Relaxed structures: Im-3m Li(110) on P-62m TaN(11-20)

12 cells of Li(110) on 4 of TaN(11-20), with [1-1-3] along [0001]; the film is strained by +1.8% and +0.3% in the plane and −0.4% along its normal. The learned potential PET-MAD placed the film on the substrate, for up to three pairs of terminations. DFT then relaxed up to 6 Å on each side of the interface, with the rest of the substrate held and the rest of the film rigid, and the same atoms of each slab alone.

The interface (Li60N60Ta60), relaxed in r2SCAN+rVV10:
180
Lattice="-5.81 0 0 -2.905 -17.9882 0 0 0 35.84" pbc="T T F"
Ta -5.809 -17.976 6.543
Ta -2.904 -17.976 6.543
Ta -5.809 -8.982 6.543
Ta -2.904 -8.982 6.543
N -5.808 -13.476 6.799
N -2.903 -13.476 6.799
N -5.808 -4.482 6.799
N -2.903 -4.482 6.799
Ta -7.26 -14.989 6.898
Ta -4.355 -14.989 6.898
Ta -7.263 -11.967 6.89
Ta -4.358 -11.967 6.89
Ta -4.355 -5.995 6.898
Ta -1.45 -5.995 6.898
Ta -4.358 -2.973 6.89
Ta -1.453 -2.973 6.89
N -5.807 -16.38 7.738
N -2.902 -16.38 7.738
N -5.81 -10.581 7.734
N -2.905 -10.581 7.734
N -5.807 -7.386 7.738
N -2.902 -7.386 7.738
N -5.81 -1.587 7.734
N -2.905 -1.587 7.734
Ta -5.81 -13.49 9.175
Ta -2.905 -13.49 9.175
Ta -5.81 -4.496 9.175
Ta -2.905 -4.496 9.175
Ta -7.26 -16.494 9.337
Ta -4.355 -16.494 9.337
Ta -7.26 -10.482 9.337
Ta -4.355 -10.482 9.337
Ta -4.355 -7.5 9.337
Ta -1.45 -7.5 9.337
Ta -4.355 -1.488 9.337
Ta -1.45 -1.488 9.337
N -8.714 -17.985 9.9
N -5.809 -17.985 9.9
N -5.809 -8.991 9.9
N -2.904 -8.991 9.9
N -5.809 -15.203 10.284
N -2.905 -15.203 10.284
N -5.808 -11.777 10.281
N -2.903 -11.777 10.281
N -5.809 -6.209 10.284
N -2.905 -6.209 10.284
N -5.808 -2.783 10.281
N -2.903 -2.783 10.281
Ta -7.263 -14.99 11.898
Ta -4.357 -14.99 11.898
Ta -7.262 -11.992 11.898
Ta -4.357 -11.992 11.898
Ta -5.81 -8.994 11.898
Ta -2.905 -8.994 11.898
Ta -4.357 -5.996 11.898
Ta -1.452 -5.996 11.898
Ta -4.357 -2.998 11.898
Ta -1.452 -2.998 11.898
Ta -2.905 0 11.898
Ta 0 0 11.898
N -5.81 -13.491 12.455
N -2.905 -13.491 12.455
N -5.81 -4.497 12.455
N -2.905 -4.497 12.455
N -5.81 -16.222 12.918
N -2.905 -16.222 12.918
N -5.81 -10.76 12.918
N -2.905 -10.76 12.918
N -5.81 -7.228 12.918
N -2.905 -7.228 12.918
N -5.81 -1.766 12.918
N -2.905 -1.766 12.918
Ta -7.264 -16.493 14.497
Ta -4.359 -16.493 14.496
Ta -5.81 -13.493 14.491
Ta -2.905 -13.493 14.49
Ta -7.262 -10.491 14.497
Ta -4.355 -10.491 14.497
Ta -4.355 -7.501 14.496
Ta -1.452 -7.501 14.496
Ta -5.81 -4.497 14.49
Ta -2.905 -4.499 14.49
Ta -4.359 -1.497 14.497
Ta -1.453 -1.497 14.497
N -5.808 -8.996 15.064
N -2.902 -8.995 15.075
N -2.907 -0.001 15.064
N -0.002 -0.001 15.07
N -5.812 -15.261 15.494
N -2.907 -15.261 15.493
N -5.807 -11.724 15.491
N -2.903 -11.725 15.492
N -5.808 -6.268 15.488
N -2.903 -6.268 15.494
N -5.812 -2.729 15.495
N -2.907 -2.73 15.492
Ta -7.267 -15.013 17.08
Ta -4.361 -15.013 17.079
Ta -7.258 -11.974 17.075
Ta -4.354 -11.974 17.077
Ta -5.803 -8.996 17.122
Ta -2.897 -8.986 17.137
Ta -4.358 -6.016 17.073
Ta -1.445 -6.017 17.074
Ta -4.357 -2.98 17.077
Ta -1.459 -2.979 17.078
Ta -2.911 0.001 17.122
Ta -0.007 -0.01 17.13
N -2.905 -13.494 17.649
N -5.81 -4.499 17.643
N -2.905 -4.497 17.647
N -5.81 -13.494 17.651
N -5.819 -16.19 18.087
N -2.915 -16.201 18.079
N -5.8 -10.796 18.078
N -2.895 -10.792 18.08
N -5.802 -7.202 18.074
N -2.897 -7.166 18.117
N -5.817 -1.82 18.106
N -2.911 -1.789 18.076
Li -7.289 -16.512 19.428
Li -4.386 -16.479 19.442
Li -7.226 -10.511 19.432
Li -4.34 -10.471 19.418
Li -4.364 -7.521 19.43
Li -1.407 -7.537 19.433
Li -4.357 -1.501 19.441
Li -1.486 -1.488 19.446
Li -2.903 -4.989 19.522
Li -5.806 -13.538 19.598
Li -2.905 -13.406 19.579
Li -5.816 -4.203 19.552
Li -3.34 -17.46 22.109
Li -3.987 -14.526 22.15
Li -4.698 -11.683 22.147
Li -2.378 -9.631 22.107
Li -5.38 -8.652 22.129
Li -5.637 -5.545 22.117
Li -2.979 -3.591 22.089
Li -3.246 -0.467 22.138
Li -6.735 -15.415 22.164
Li -7.434 -12.541 22.169
Li -2.653 -6.662 22.181
Li -5.966 -2.46 22.183
Li -5.254 -16.534 24.64
Li -2.591 -15.034 24.64
Li -5.738 -13.536 24.64
Li -3.075 -12.037 24.64
Li -6.223 -10.537 24.64
Li -3.56 -9.038 24.64
Li -6.707 -7.539 24.64
Li -4.044 -6.04 24.64
Li -1.381 -4.541 24.64
Li -4.528 -3.042 24.64
Li -1.865 -1.543 24.64
Li -5.012 -0.044 24.64
Li -3.685 -17.289 27.05
Li -6.832 -15.79 27.05
Li -4.169 -14.291 27.05
Li -7.316 -12.792 27.05
Li -4.653 -11.293 27.05
Li -1.99 -9.794 27.05
Li -5.138 -8.295 27.05
Li -2.475 -6.796 27.05
Li -5.622 -5.297 27.05
Li -2.959 -3.798 27.05
Li -6.106 -2.299 27.05
Li -3.443 -0.8 27.05
Li -5.263 -16.533 29.407
Li -2.6 -15.034 29.407
Li -5.747 -13.535 29.407
Li -3.084 -12.036 29.407
Li -6.231 -10.537 29.407
Li -3.568 -9.038 29.407
Li -6.715 -7.539 29.407
Li -4.053 -6.04 29.407
Li -1.39 -4.541 29.407
Li -4.537 -3.042 29.407
Li -1.874 -1.543 29.407
Li -5.021 -0.044 29.407

The strained slab of Im-3m Li(110) alone (Li60), relaxed in r2SCAN+rVV10:
60
Lattice="-5.81 0 0 -2.905 -17.9882 0 0 0 23.04" pbc="T T F"
Li -5.248 -16.543 6.756
Li -2.586 -15.044 6.756
Li -5.733 -13.545 6.756
Li -3.07 -12.046 6.756
Li -6.217 -10.547 6.756
Li -3.554 -9.048 6.756
Li -6.701 -7.548 6.756
Li -4.038 -6.05 6.756
Li -1.375 -4.55 6.756
Li -4.522 -3.051 6.756
Li -1.859 -1.552 6.756
Li -5.006 -0.053 6.756
Li -3.669 -17.296 9.112
Li -6.816 -15.797 9.112
Li -4.153 -14.298 9.112
Li -7.3 -12.799 9.112
Li -4.638 -11.3 9.112
Li -1.975 -9.801 9.112
Li -5.122 -8.302 9.112
Li -2.459 -6.803 9.112
Li -5.606 -5.304 9.112
Li -2.943 -3.805 9.112
Li -6.09 -2.306 9.112
Li -3.427 -0.807 9.112
Li -5.239 -16.544 11.517
Li -2.577 -15.045 11.517
Li -5.724 -13.546 11.517
Li -3.061 -12.047 11.517
Li -6.208 -10.548 11.517
Li -3.545 -9.049 11.517
Li -6.692 -7.55 11.517
Li -4.029 -6.051 11.517
Li -1.366 -4.552 11.517
Li -4.513 -3.053 11.517
Li -1.85 -1.554 11.517
Li -4.997 -0.055 11.517
Li -3.67 -17.3 13.927
Li -6.818 -15.801 13.927
Li -4.155 -14.302 13.927
Li -7.302 -12.803 13.927
Li -4.639 -11.304 13.927
Li -1.976 -9.805 13.927
Li -5.123 -8.306 13.927
Li -2.46 -6.807 13.927
Li -5.607 -5.308 13.927
Li -2.944 -3.809 13.927
Li -6.091 -2.31 13.927
Li -3.428 -0.811 13.927
Li -5.248 -16.544 16.284
Li -2.585 -15.044 16.284
Li -5.732 -13.546 16.284
Li -3.07 -12.046 16.284
Li -6.217 -10.547 16.284
Li -3.554 -9.049 16.284
Li -6.701 -7.549 16.284
Li -4.038 -6.05 16.284
Li -1.375 -4.551 16.284
Li -4.522 -3.052 16.284
Li -1.859 -1.553 16.284
Li -5.006 -0.054 16.284
